Relaxed crystal structures

RbZnNiF6 (Imma), relaxed in r2SCAN+U:
{"group": "Imma", "cell": {"a": 7.441, "b": 7.041, "c": 9.919}, "sites": [["Zn", "4a", 0, 0, 0], ["Ni", "4c", 0.25, 0.25, 0.25], ["Rb", "4e", 0, 0.25, 0.6196], ["F", "4e", 0, 0.25, 0.9154], ["F", "4e", 0, 0.25, 0.3163], ["F", "16j", 0.2053, 0.0647, 0.1267]]}

LiCaNiF6 (C2/c), relaxed in r2SCAN+U:
{"group": "C2/c", "cell": {"a": 5.149, "b": 8.519, "c": 9.77, "beta": 91.61}, "sites": [["Li", "4e", 0, 0.3205, 0.25], ["Ca", "4a", 0, 0, 0], ["Ni", "4e", 0, 0.6629, 0.25], ["F", "8f", 0.1375, 0.4916, 0.8573], ["F", "8f", 0.1599, 0.1887, 0.8564], ["F", "8f", 0.1858, 0.1725, 0.3623]]}

Ni3Al2F15 (Cm), relaxed in r2SCAN+U:
{"group": "Cm", "cell": {"a": 8.861, "b": 5.207, "c": 10.712, "beta": 105.62}, "sites": [["Ni", "2a", 0, 0, 0], ["Ni", "2a", 0.1972, 0, 0.5936], ["Ni", "2a", 0.4002, 0, 0.1955], ["Al", "2a", 0.6077, 0, 0.8025], ["Al", "2a", 0.8004, 0, 0.3887], ["F", "2a", 0.1656, 0, 0.1372], ["F", "2a", 0.4045, 0, 0.7078], ["F", "2a", 0.6307, 0, 0.2579], ["F", "2a", 0.8271, 0, 0.8666], ["F", "2a", 0.9791, 0, 0.5136], ["F", "4b", 0.0871, 0.2603, 0.9155], ["F", "4b", 0.1462, 0.2573, 0.6971], ["F", "4b", 0.228, 0.2529, 0.4763], ["F", "4b", 0.3931, 0.2498, 0.3129], ["F", "4b", 0.3979, 0.2437, 0.0753]]}

Sr2Ni3F12 (R-3), relaxed in r2SCAN+U:
{"group": "R-3", "cell": {"a": 5.171, "c": 28.796}, "sites": [["Ni", "3a", 0, 0, 0], ["Ni", "6c", 0, 0, 0.1665], ["Sr", "6c", 0, 0, 0.4062], ["F", "18f", 0.3182, 0.1107, 0.0355], ["F", "18f", 0.334, 0.3134, 0.1282]]}

Ca2Ni3F12 (P1), relaxed in r2SCAN+U:
{"group": "P1", "cell": {"a": 4.791, "b": 5.335, "c": 8.294, "alpha": 82.82, "beta": 89.03, "gamma": 87.15}, "sites": [["Ca", "1a", 0, 0, 0], ["Ca", "1a", 0.4767, 0.048, 0.5804], ["Ni", "1a", 0.013, 0.5319, 0.4797], ["Ni", "1a", 0.4916, 0.514, 0.8149], ["Ni", "1a", 0.5334, 0.4877, 0.1704], ["F", "1a", 0.1831, 0.8191, 0.4621], ["F", "1a", 0.2246, 0.3951, 0.6601], ["F", "1a", 0.2687, 0.8401, 0.8051], ["F", "1a", 0.2838, 0.3546, 0.0114], ["F", "1a", 0.3282, 0.3622, 0.3536], ["F", "1a", 0.3331, 0.7777, 0.1532], ["F", "1a", 0.6945, 0.1816, 0.8112], ["F", "1a", 0.7212, 0.6678, 0.6264], ["F", "1a", 0.7361, 0.1988, 0.1811], ["F", "1a", 0.7394, 0.621, 0.9862], ["F", "1a", 0.8057, 0.6514, 0.2995], ["F", "1a", 0.8619, 0.2353, 0.4923]]}

Ca2Ni3F12 (P312), relaxed in r2SCAN+U:
{"group": "P312", "cell": {"a": 5.142, "c": 9.63}, "sites": [["Ni", "1a", 0, 0, 0], ["Ni", "1b", 0, 0, 0.5], ["Ni", "1f", "2/3", "1/3", 0.5], ["Ca", "2h", "1/3", "2/3", 0.2419], ["F", "6l", 0.2827, 0.0027, 0.1067], ["F", "6l", 0.3338, 0.3166, 0.3854]]}
